Relaxed surfaces of In2Hf4B6N2Ti3Pb (R-3m)

Miller indices refer to the conventional cell with roughly a = 3.1 Å, c = 168.5 Å. A slab's termination, or an adsorbate's site, needn't be the most stable one. Unless it was free, the lattice is the bulk crystal's, which may come from another functional.

A (0001) slab (12 B, 8 Hf, 4 In, 4 N, 2 Pb and 6 Ti atoms), relaxed in r2SCAN:
36
Lattice="3.146 0 0 -1.573 2.7245 0 0 0 67.3555" pbc="T T F"
Pb 0 0 7.511
Ti 0 1.816 10.09
N 1.573 0.908 11.144
Ti 0 0 12.215
In 0 1.816 14.591
Ti 0 0 16.959
N 1.573 0.908 17.983
Hf 0 1.816 19.391
B 0 0 21.106
B 1.573 0.908 21.133
Hf 0 1.816 22.845
B 0 0 24.593
B 1.573 0.908 24.596
Hf 0 1.816 26.337
B 0 0 28.071
B 1.573 0.908 28.081
Hf 0 1.816 29.76
In 0 0 32.254
In 0 0 35.101
Hf 1.573 0.908 37.596
B 0 0 39.284
B 0 1.816 39.274
Hf 1.573 0.908 41.018
B 0 0 42.763
B 0 1.816 42.759
Hf 1.573 0.908 44.51
B 0 0 46.25
B 0 1.816 46.222
Hf 1.573 0.908 47.965
N 0 1.816 49.372
Ti 0 0 50.397
In 1.573 0.908 52.765
Ti 0 0 55.141
N 0 1.816 56.211
Ti 1.573 0.908 57.265
Pb 0 0 59.845

A (0 1 -1 11) slab (48 B, 32 Hf, 16 In, 16 N, 8 Pb and 24 Ti atoms), relaxed in r2SCAN with the first 72 atoms held:
144
Lattice="3.146 0 0 1.573 57.2475 0 0 0 28.9052" pbc="T T F"
B 3.146 6.093 12.014
Hf 1.573 11.373 12.027
Ti 1.573 32.308 12.048
Hf 1.573 43.095 12.115
B 3.146 48.4 12.133
N 3.146 38.147 12.161
B 1.573 2.498 12.299
Pb 1.573 23.399 12.314
B 3.146 9.526 12.622
N 3.146 19.656 12.573
Ti 3.146 30.055 12.571
B 3.146 41.251 12.711
Hf 1.573 46.534 12.725
Hf 3.146 0.688 12.901
B 1.573 5.93 12.907
In 1.573 16.103 12.865
Ti 1.573 36.982 12.876
In 3.146 52.516 12.863
Ti 3.146 13.61 13.346
B 3.146 44.661 13.315
Hf 1.573 49.904 13.322
In 3.146 34.489 13.357
In 3.146 55.322 13.36
Hf 3.146 4.058 13.498
B 1.573 9.34 13.512
N 1.573 30.935 13.65
B 1.573 41.066 13.6
Ti 1.573 20.536 13.651
Pb 3.146 27.192 13.909
B 3.146 48.093 13.923
B 1.573 2.191 14.089
Hf 3.146 7.496 14.107
N 1.573 12.445 14.062
Ti 3.146 18.284 14.174
Hf 3.146 39.218 14.195
B 1.573 44.498 14.209
B 1.573 5.618 14.697
Hf 3.146 10.898 14.71
Ti 3.146 31.832 14.731
N 1.573 37.671 14.843
Hf 3.146 42.62 14.798
B 1.573 47.925 14.816
B 3.146 2.023 14.982
Pb 3.146 22.923 14.997
B 1.573 9.05 15.305
N 1.573 19.181 15.256
Ti 1.573 29.58 15.254
B 1.573 40.776 15.393
Hf 3.146 46.058 15.407
In 3.146 15.627 15.548
In 1.573 52.041 15.545
Hf 1.573 0.212 15.583
B 3.146 5.455 15.59
Ti 3.146 36.506 15.559
Ti 1.573 13.134 16.029
In 1.573 34.013 16.04
B 1.573 44.186 15.998
Hf 3.146 49.428 16.005
In 1.573 54.847 16.043
Hf 1.573 3.582 16.181
B 3.146 8.865 16.194
Ti 3.146 20.061 16.334
N 3.146 30.46 16.332
B 3.146 40.59 16.283
Pb 1.573 26.717 16.591
B 1.573 47.618 16.606
N 3.146 11.969 16.745
B 3.146 1.716 16.772
Hf 1.573 7.021 16.79
Ti 1.573 17.808 16.857
Hf 1.573 38.743 16.878
B 3.146 44.023 16.891
In 1.573 17.045 7.545
Pb 3.146 29.133 7.905
Ti 3.146 14.533 8.251
B 3.146 45.489 8.274
N 1.573 13.305 8.628
B 1.573 45.419 8.769
B 1.573 3.122 9.052
Ti 3.146 19.149 9.078
Hf 3.146 11.859 9.395
Hf 3.146 43.468 9.468
B 3.146 3.023 9.563
N 1.573 20.16 9.923
B 1.573 10.098 9.991
In 1.573 52.917 10.031
Ti 1.573 30.565 10.073
B 1.573 41.728 10.092
Hf 3.146 46.973 10.093
Hf 1.573 1.181 10.213
In 3.146 16.552 10.247
In 1.573 55.789 10.353
B 1.573 45.099 10.613
B 3.146 9.754 10.701
Ti 1.573 14.081 10.701
Hf 3.146 50.367 10.675
B 3.146 41.443 10.818
Hf 1.573 4.545 10.868
Pb 1.573 27.736 10.85
Ti 3.146 20.98 11.049
N 3.146 31.51 10.98
B 1.573 48.561 11.24
B 3.146 2.667 11.408
N 3.146 12.844 11.376
Hf 1.573 8.029 11.452
Ti 1.573 18.719 11.533
B 3.146 44.95 11.513
Hf 1.573 39.702 11.604
Hf 1.573 10.413 17.301
B 3.146 5.166 17.393
Ti 1.573 31.397 17.372
N 3.146 37.272 17.53
Hf 1.573 42.087 17.453
B 3.146 47.449 17.497
B 1.573 1.555 17.665
N 3.146 18.606 17.925
Ti 3.146 29.136 17.856
Hf 1.573 45.571 18.037
B 3.146 8.673 18.088
Pb 1.573 22.38 18.055
Ti 1.573 36.035 18.204
B 3.146 40.362 18.204
Hf 1.573 56.997 18.23
B 1.573 5.017 18.292
In 3.146 51.574 18.552
In 3.146 33.564 18.658
Hf 1.573 48.935 18.692
Hf 3.146 3.142 18.813
B 1.573 8.388 18.813
Ti 1.573 19.551 18.833
B 1.573 40.018 18.914
In 3.146 54.447 18.874
N 1.573 29.955 18.982
B 3.146 47.093 19.342
Hf 3.146 6.647 19.437
Hf 3.146 38.257 19.51
Ti 3.146 30.967 19.827
B 1.573 46.994 19.853
B 1.573 4.697 20.137
N 1.573 36.811 20.277
B 3.146 4.626 20.631
Ti 3.146 35.582 20.654
Pb 3.146 20.982 21
In 1.573 33.071 21.36

A (01-15) slab (48 B, 32 Hf, 16 In, 16 N, 8 Pb and 24 Ti atoms), relaxed in r2SCAN with the first 60 atoms held:
144
Lattice="3.146 0 0 1.573 56.5518 0 0 0 27.6785" pbc="T T F"
B 3.146 12.212 11.678
B 1.573 47.058 11.752
Hf 1.573 3.54 11.891
N 3.146 15.354 11.931
Pb 1.573 25.874 11.868
In 3.146 37.013 11.854
B 1.573 50.527 12.031
Hf 1.573 6.952 12.166
Hf 3.146 41.801 12.239
Hf 1.573 10.432 12.446
In 1.573 54.694 12.367
N 3.146 22.173 12.481
N 1.573 33.504 12.482
Hf 3.146 45.244 12.517
In 3.146 0.983 12.596
Hf 1.573 13.876 12.723
Hf 3.146 48.725 12.797
B 3.146 5.15 12.931
N 1.573 40.322 13.032
In 1.573 18.663 13.109
Pb 3.146 29.802 13.095
Hf 3.146 52.136 13.072
B 3.146 8.618 13.211
B 1.573 43.465 13.285
B 3.146 12.093 13.491
Ti 1.573 23.152 13.471
Ti 3.146 34.499 13.474
B 1.573 46.917 13.563
B 1.573 5.067 13.836
Ti 3.146 16.227 13.824
B 1.573 50.391 13.843
Ti 3.146 39.23 13.855
B 1.573 8.541 14.116
Ti 3.146 20.959 14.205
Ti 1.573 32.306 14.208
B 3.146 43.365 14.188
B 1.573 11.993 14.394
B 3.146 46.84 14.468
Hf 3.146 3.321 14.606
N 1.573 15.135 14.647
Pb 3.146 25.656 14.583
In 1.573 36.794 14.57
B 3.146 50.308 14.747
Hf 3.146 6.733 14.881
Hf 1.573 41.582 14.955
In 3.146 54.475 15.083
Hf 3.146 10.214 15.162
N 1.573 21.954 15.196
N 3.146 33.285 15.198
Hf 1.573 45.025 15.233
In 1.573 0.764 15.312
Hf 3.146 13.657 15.439
Hf 1.573 48.506 15.513
B 1.573 4.931 15.647
N 3.146 40.104 15.747
In 3.146 18.445 15.825
Pb 1.573 29.583 15.811
Hf 1.573 51.918 15.788
B 1.573 8.4 15.927
B 3.146 43.246 16
Pb 3.146 31.269 6.962
In 1.573 19.165 7.712
B 3.146 5.594 7.825
B 1.573 5.548 8.343
B 3.146 12.44 8.368
B 1.573 47.309 8.463
Ti 3.146 16.76 8.659
B 1.573 12.399 8.873
Ti 3.146 21.38 9.047
Ti 1.573 32.844 9.026
B 3.146 47.271 8.977
Hf 3.146 3.774 9.171
N 1.573 15.619 9.221
Hf 3.146 7.179 9.498
In 3.146 54.822 9.507
In 1.573 1.159 9.552
Hf 1.573 41.942 9.661
Hf 3.146 10.634 9.796
N 1.573 22.46 9.796
Hf 1.573 45.442 9.836
N 3.146 33.845 9.869
Hf 3.146 14.159 9.966
Pb 1.573 30.067 9.984
Hf 1.573 48.93 10.128
B 1.573 5.369 10.212
N 3.146 40.514 10.305
Hf 1.573 52.349 10.395
B 1.573 8.833 10.506
In 3.146 18.907 10.458
B 3.146 43.65 10.575
B 1.573 12.312 10.767
Ti 3.146 23.367 10.846
B 3.146 47.121 10.84
Ti 1.573 34.742 10.877
B 3.146 5.301 11.109
B 3.146 50.603 11.134
Ti 1.573 16.487 11.179
Ti 1.573 39.481 11.171
B 3.146 8.753 11.393
Ti 1.573 21.166 11.53
B 1.573 43.577 11.464
Ti 3.146 32.484 11.556
Ti 3.146 22.974 16.122
Ti 1.573 34.292 16.149
B 1.573 11.881 16.214
B 3.146 46.705 16.285
B 3.146 4.855 16.545
Ti 1.573 15.977 16.508
Ti 1.573 38.971 16.5
B 3.146 50.157 16.57
B 3.146 8.337 16.839
Ti 1.573 20.716 16.802
Ti 3.146 32.091 16.832
B 1.573 43.146 16.911
B 3.146 11.808 17.103
In 3.146 36.551 17.22
B 1.573 46.625 17.173
Hf 1.573 3.109 17.284
N 3.146 14.943 17.373
B 1.573 50.089 17.466
Hf 1.573 6.528 17.551
Pb 1.573 25.391 17.695
Hf 3.146 41.299 17.712
Hf 1.573 10.016 17.842
N 3.146 21.613 17.81
N 1.573 32.998 17.882
Hf 3.146 44.823 17.883
Hf 1.573 13.516 18.017
In 1.573 54.299 18.126
In 3.146 0.636 18.171
Hf 3.146 48.279 18.18
N 1.573 39.838 18.458
Hf 3.146 51.684 18.508
Ti 3.146 34.078 18.632
B 3.146 8.187 18.701
Ti 1.573 22.614 18.652
B 1.573 43.059 18.805
Ti 3.146 38.698 19.02
B 1.573 8.149 19.215
B 3.146 43.018 19.311
B 1.573 49.909 19.335
B 3.146 49.864 19.853
In 1.573 36.292 19.966
Pb 3.146 24.189 20.716

A (01-18) slab (48 B, 32 Hf, 16 In, 16 N, 8 Pb and 24 Ti atoms), relaxed in r2SCAN with the first 84 atoms held:
144
Lattice="3.146 0 0 0 56.8355 0 0 0 29.7993" pbc="T T F"
Hf 1.573 11.499 11.772
N 0 19.799 11.926
B 1.573 41.233 11.942
B 0 48.268 11.933
B 0 6.224 12.008
In 0 34.652 12.009
In 1.573 16.263 12.386
B 1.573 44.69 12.387
B 1.573 2.647 12.462
B 0 9.682 12.453
N 1.573 31.116 12.469
Hf 0 39.415 12.623
B 1.573 48.141 12.832
B 1.573 6.104 12.908
Pb 0 27.39 12.904
Ti 0 13.796 12.984
Ti 1.573 20.729 12.962
Hf 0 0.867 13.149
Hf 0 42.842 13.065
N 1.573 37.901 13.343
B 1.573 9.539 13.351
In 1.573 52.288 13.366
Ti 0 32.063 13.507
Hf 0 46.305 13.511
Hf 0 4.261 13.586
Ti 0 18.503 13.59
B 1.573 41.028 13.746
In 1.573 55.114 13.731
N 1.573 12.665 13.754
Hf 0 49.699 13.949
Hf 0 7.725 14.033
Ti 1.573 29.838 14.136
Ti 0 36.771 14.114
Pb 0 23.177 14.193
B 1.573 44.463 14.189
B 1.573 2.425 14.265
Hf 0 11.151 14.474
N 1.573 19.45 14.628
B 0 40.885 14.644
B 1.573 47.919 14.635
B 1.573 5.876 14.71
In 1.573 34.303 14.711
In 0 15.915 15.088
B 0 44.342 15.089
B 0 2.299 15.165
B 1.573 9.333 15.156
N 0 30.768 15.171
Hf 1.573 39.067 15.325
B 0 47.793 15.534
B 0 5.755 15.61
Pb 1.573 27.041 15.607
Ti 1.573 13.447 15.686
Ti 0 20.38 15.664
Hf 1.573 42.493 15.767
Hf 1.573 0.519 15.851
N 0 37.553 16.046
B 0 9.19 16.053
In 0 51.939 16.069
Ti 1.573 31.715 16.209
Hf 1.573 45.957 16.213
Hf 1.573 3.913 16.288
Ti 1.573 18.155 16.293
B 0 40.679 16.449
In 0 54.766 16.433
N 0 12.317 16.456
Hf 1.573 7.376 16.735
Hf 1.573 49.351 16.651
Ti 0 29.489 16.838
Ti 1.573 36.422 16.816
Pb 1.573 22.828 16.895
B 0 44.114 16.891
B 0 2.077 16.967
Hf 1.573 10.803 17.176
N 0 19.102 17.33
B 1.573 40.536 17.346
B 0 47.571 17.337
B 0 5.528 17.412
In 0 33.955 17.413
In 1.573 15.566 17.79
B 1.573 43.994 17.792
B 1.573 1.95 17.867
B 0 8.985 17.858
N 1.573 30.42 17.873
Hf 0 38.719 18.027
Pb 0 29.157 6.851
Ti 1.573 30.646 8.978
B 1.573 45.099 9.114
B 1.573 3.108 9.191
B 0 45.035 9.625
B 0 3.039 9.706
In 0 16.612 9.668
Pb 1.573 27.836 9.807
N 0 31.599 9.872
B 1.573 9.904 10.053
Hf 1.573 39.683 10.057
Hf 1.573 1.226 10.448
Hf 1.573 43.167 10.397
Ti 1.573 14.152 10.514
In 0 52.552 10.52
B 0 9.837 10.559
N 0 38.224 10.629
In 0 55.432 10.703
Hf 1.573 4.61 10.939
Ti 1.573 32.44 10.926
Hf 1.573 46.637 10.854
N 0 12.999 11.037
Ti 1.573 18.774 11.116
B 0 41.343 11.053
Hf 1.573 50.041 11.283
Hf 1.573 8.044 11.396
Ti 1.573 37.147 11.447
Ti 0 30.158 11.49
B 0 44.797 11.479
B 0 2.77 11.565
B 1.573 47.448 18.234
B 1.573 5.421 18.32
Ti 1.573 20.06 18.309
Ti 0 13.071 18.353
Hf 0 42.174 18.403
Hf 0 0.177 18.517
B 1.573 8.875 18.746
Ti 0 31.444 18.683
N 1.573 37.219 18.762
Hf 0 3.581 18.945
Ti 0 17.778 18.873
Hf 0 45.608 18.86
In 1.573 51.622 19.096
N 1.573 11.994 19.17
B 1.573 40.381 19.24
Ti 0 36.066 19.285
In 1.573 54.501 19.28
Hf 0 7.051 19.403
Hf 0 48.992 19.352
Hf 0 10.535 19.742
B 0 40.314 19.746
N 1.573 18.619 19.927
Pb 0 22.382 19.992
In 1.573 33.606 20.131
B 1.573 47.179 20.094
B 1.573 5.183 20.174
B 0 47.11 20.608
B 0 5.119 20.685
Ti 0 19.572 20.821
Pb 1.573 21.061 22.948

A (01-12) slab (48 B, 32 Hf, 16 In, 16 N, 8 Pb and 24 Ti atoms), relaxed in r2SCAN with the first 76 atoms held:
144
Lattice="3.146 0 0 0 56.3984 0 0 0 29.2015" pbc="T T F"
B 1.573 12.333 11.828
N 0 40.476 11.826
N 1.573 15.484 11.929
B 0 43.627 11.927
B 0 47.089 12.039
N 1.573 22.321 12.15
B 0 50.572 12.151
Pb 1.573 29.971 12.396
Hf 0 3.681 12.458
Ti 1.573 34.681 12.548
Hf 0 7.102 12.568
Hf 0 10.592 12.68
Ti 1.573 39.425 12.701
Hf 0 14.045 12.792
B 1.573 43.571 12.834
In 0 18.846 12.946
B 1.573 47.055 12.947
Ti 0 23.346 13.091
B 1.573 50.533 13.059
In 1.573 54.711 13.193
In 1.573 1.161 13.285
B 1.573 5.339 13.42
Ti 0 32.526 13.387
B 1.573 8.817 13.532
In 0 37.026 13.532
B 1.573 12.301 13.644
Hf 0 41.827 13.687
Ti 1.573 16.447 13.778
Hf 0 45.279 13.798
Ti 1.573 21.191 13.93
Hf 0 48.77 13.91
Hf 0 52.19 14.021
Pb 1.573 25.901 14.082
B 0 5.3 14.327
N 1.573 33.551 14.329
B 0 8.783 14.439
N 1.573 40.388 14.549
B 0 12.245 14.551
N 0 15.396 14.652
B 1.573 43.539 14.651
B 1.573 47.001 14.762
N 0 22.233 14.873
B 1.573 50.484 14.874
Pb 0 29.883 15.119
Hf 1.573 3.594 15.181
Hf 1.573 7.015 15.291
Ti 0 34.593 15.271
Hf 1.573 10.505 15.403
Ti 0 39.337 15.424
Hf 1.573 13.957 15.515
B 0 43.483 15.557
In 1.573 18.758 15.669
B 0 46.967 15.67
Ti 1.573 23.259 15.814
B 0 50.445 15.782
In 0 54.623 15.916
In 0 1.073 16.008
B 0 5.252 16.143
Ti 1.573 32.438 16.11
B 0 8.73 16.255
In 1.573 36.938 16.255
B 0 12.214 16.367
Hf 1.573 41.739 16.41
Ti 0 16.359 16.501
Hf 1.573 45.192 16.521
Hf 1.573 48.682 16.634
Ti 0 21.103 16.654
Hf 1.573 52.103 16.744
Pb 0 25.813 16.805
B 1.573 5.212 17.05
N 0 33.463 17.052
B 1.573 8.696 17.162
B 1.573 12.157 17.274
N 0 40.3 17.272
N 1.573 15.308 17.376
B 0 43.451 17.374
In 0 19.046 7.506
B 1.573 5.537 8.296
B 1.573 12.397 8.512
Ti 1.573 16.718 8.588
Ti 1.573 21.3 8.741
B 0 5.517 8.816
B 0 12.379 9.017
N 0 15.61 9.21
Pb 0 30.622 9.208
N 0 22.405 9.433
B 1.573 47.156 9.648
Hf 1.573 3.785 9.729
Hf 1.573 7.2 9.892
Hf 1.573 10.663 10.024
Hf 1.573 14.191 10.025
In 0 1.192 10.233
B 0 47.144 10.166
In 1.573 18.942 10.288
In 0 54.704 10.331
Ti 1.573 23.377 10.42
B 0 5.428 10.693
B 0 8.9 10.821
B 0 12.387 10.915
Ti 1.573 32.595 10.91
Ti 0 16.574 11.124
Pb 0 25.925 11.084
Hf 1.573 41.858 11.11
Hf 1.573 45.361 11.111
Hf 1.573 48.852 11.233
Ti 0 21.249 11.262
Hf 1.573 52.277 11.335
B 1.573 5.403 11.592
N 0 33.715 11.612
B 1.573 8.863 11.709
B 0 46.921 17.492
N 1.573 22.069 17.589
B 0 50.381 17.61
Hf 0 3.507 17.866
Ti 1.573 34.535 17.94
Hf 0 6.932 17.968
Hf 0 10.423 18.09
Hf 0 13.926 18.091
Pb 1.573 29.859 18.118
Ti 1.573 39.211 18.077
Ti 0 23.189 18.291
B 1.573 43.398 18.287
B 1.573 46.885 18.38
B 1.573 50.356 18.509
Ti 0 32.407 18.781
In 1.573 1.08 18.87
In 0 36.843 18.914
B 1.573 8.64 19.035
In 1.573 54.593 18.969
Hf 0 41.593 19.177
Hf 0 45.122 19.177
Hf 0 48.584 19.309
Hf 0 51.999 19.472
B 0 8.628 19.553
N 1.573 33.379 19.769
Pb 1.573 25.162 19.993
N 1.573 40.174 19.991
B 1.573 43.405 20.184
B 1.573 50.267 20.386
Ti 0 34.484 20.46
Ti 0 39.066 20.613
B 0 43.387 20.69
B 0 50.247 20.905
In 1.573 36.738 21.696

A (10-14) slab (48 B, 32 Hf, 16 In, 16 N, 8 Pb and 24 Ti atoms), relaxed in r2SCAN with the first 56 atoms held:
144
Lattice="3.146 0 0 0 56.4861 0 0 0 25.9177" pbc="T T F"
B 0 9.066 11.015
In 0 37.319 11.014
N 1.573 22.549 11.056
B 1.573 50.844 11.053
B 0 5.594 11.239
Ti 0 32.826 11.304
B 1.573 47.366 11.277
In 0 1.422 11.508
N 1.573 15.722 11.496
B 1.573 43.91 11.5
B 1.573 12.576 11.699
N 1.573 40.764 11.703
In 0 55.064 11.691
B 1.573 9.12 11.922
Ti 0 23.66 11.895
B 0 50.892 11.96
B 1.573 5.642 12.146
N 1.573 33.937 12.143
In 0 19.167 12.184
B 0 47.42 12.184
B 0 43.941 12.408
Hf 0 14.374 12.493
Pb 1.573 26.299 12.635
Hf 0 10.926 12.715
Ti 0 39.802 12.675
Hf 1.573 52.635 12.758
Hf 0 7.442 12.94
Ti 1.573 21.596 12.938
Ti 0 35.065 12.98
Hf 1.573 49.22 12.978
Hf 0 4.026 13.16
Ti 1.573 16.86 13.243
Hf 1.573 45.735 13.202
Pb 0 30.363 13.283
Hf 1.573 42.287 13.424
B 1.573 12.72 13.51
B 1.573 9.242 13.734
In 1.573 37.494 13.733
N 0 22.724 13.775
B 0 51.019 13.772
B 1.573 5.769 13.958
Ti 1.573 33.001 14.023
B 0 47.541 13.996
In 1.573 1.597 14.227
N 0 15.898 14.215
B 0 44.085 14.219
B 0 12.752 14.418
N 0 40.939 14.421
In 1.573 55.239 14.41
B 0 9.295 14.641
Ti 1.573 23.836 14.614
B 1.573 51.068 14.679
B 0 5.817 14.865
In 1.573 19.342 14.903
N 0 34.112 14.861
B 1.573 47.595 14.903
Pb 0 30.82 7.041
Hf 0 3.896 7.65
Hf 0 7.16 7.59
Ti 1.573 21.297 7.807
Hf 1.573 45.388 7.857
Ti 1.573 16.611 8.107
Hf 1.573 41.971 8.114
In 1.573 1.367 8.245
In 1.573 37.157 8.219
N 0 22.424 8.349
B 1.573 8.763 8.362
B 1.573 12.365 8.387
B 1.573 5.5 8.531
B 0 47.017 8.614
B 0 50.696 8.668
N 0 15.594 8.774
Ti 1.573 32.768 8.761
B 0 43.752 8.809
In 1.573 55.024 8.841
B 0 12.395 8.889
N 0 40.666 8.961
B 0 8.929 9.159
B 1.573 50.737 9.174
Ti 1.573 23.475 9.251
B 0 5.533 9.421
In 1.573 19.023 9.35
B 1.573 47.196 9.403
N 0 33.85 9.475
Hf 1.573 14.277 9.745
Pb 0 26.067 9.704
B 1.573 43.792 9.698
Ti 1.573 39.712 9.9
Hf 1.573 10.687 9.974
Hf 0 52.552 10.004
Pb 1.573 30.171 10.195
Hf 0 48.98 10.218
Hf 1.573 7.254 10.268
Ti 0 21.409 10.269
Ti 1.573 34.922 10.31
Hf 1.573 3.87 10.368
Hf 0 45.536 10.526
Ti 0 16.738 10.581
Hf 0 42.145 10.729
B 0 12.539 10.782
B 1.573 44.123 15.135
Hf 1.573 14.516 15.188
Ti 1.573 39.923 15.337
Hf 1.573 11.126 15.392
Hf 0 52.791 15.55
Ti 0 21.74 15.607
Ti 1.573 35.253 15.648
Hf 0 49.407 15.65
Hf 1.573 7.681 15.7
Pb 0 26.49 15.723
Hf 1.573 4.109 15.914
Hf 0 45.975 15.943
Ti 0 16.949 16.018
B 0 12.869 16.22
Pb 1.573 30.594 16.214
Hf 0 42.384 16.173
N 1.573 22.811 16.443
B 0 9.465 16.514
B 1.573 51.128 16.496
In 0 37.639 16.568
B 0 5.925 16.744
Ti 0 33.187 16.666
B 1.573 47.732 16.758
N 1.573 15.995 16.957
B 1.573 44.266 17.029
In 0 1.637 17.077
B 1.573 12.91 17.109
N 1.573 41.067 17.144
Ti 0 23.893 17.156
B 1.573 5.966 17.25
B 1.573 9.644 17.303
B 0 51.161 17.387
B 0 44.296 17.531
N 1.573 34.237 17.568
B 0 47.899 17.555
In 0 19.504 17.699
In 0 55.295 17.673
Hf 0 14.69 17.804
Ti 0 40.05 17.811
Hf 0 11.273 18.061
Ti 0 35.365 18.111
Hf 1.573 49.501 18.327
Hf 1.573 52.766 18.268
Pb 1.573 25.841 18.877
